Relaxed crystal structures

AuS (C2/m), relaxed in r2SCAN:
{"group": "C2/m", "cell": {"a": 8.62, "b": 3.513, "c": 6.237, "beta": 102.54}, "sites": [["Au", "2a", 0, 0, 0], ["Au", "2d", 0, 0.5, 0.5], ["S", "4i", 0.1352, 0.5, 0.2205]]}

AuO (C2/c), relaxed in r2SCAN:
{"group": "C2/c", "cell": {"a": 13.022, "b": 3.833, "c": 5.607, "beta": 113.69}, "sites": [["Au", "4a", 0, 0, 0], ["Au", "4c", 0.25, 0.25, 0], ["O", "8f", 0.1661, 0.0949, 0.627]]}

AuO (I41/a), relaxed in r2SCAN:
{"group": "I4_1/a", "origin": 2, "cell": {"a": 6.821, "c": 9.818}, "sites": [["Au", "8c", 0, 0, 0], ["Au", "8d", 0, 0, 0.5], ["O", "16f", 0.2532, 0.8615, 0.0593]]}

AuS (Cccm), relaxed in r2SCAN:
{"group": "Cccm", "cell": {"a": 7.299, "b": 9.153, "c": 7.039}, "sites": [["Au", "4a", 0, 0, 0.25], ["Au", "4e", 0.25, 0.25, 0], ["S", "8l", 0.2187, 0.0015, 0]]}

AuCl (P42/ncm), relaxed in r2SCAN:
{"group": "P4_2/ncm", "origin": 2, "cell": {"a": 4.299, "c": 11.342}, "sites": [["Au", "4d", 0, 0, 0], ["Cl", "4e", 0.25, 0.25, 0.156]]}

AuO (Pbcn), relaxed in r2SCAN:
{"group": "Pbcn", "cell": {"a": 3.78, "b": 5.64, "c": 11.114}, "sites": [["Au", "4a", 0, 0, 0], ["Au", "4c", 0, 0.3229, 0.25], ["O", "8d", 0.2651, 0.0812, 0.1534]]}

AuS (Imma), relaxed in r2SCAN:
{"group": "Imma", "cell": {"a": 7.089, "b": 7.039, "c": 9.334}, "sites": [["Au", "4a", 0, 0, 0], ["Au", "4c", 0.25, 0.25, 0.25], ["S", "8i", 0.2251, 0.25, 0.0049]]}
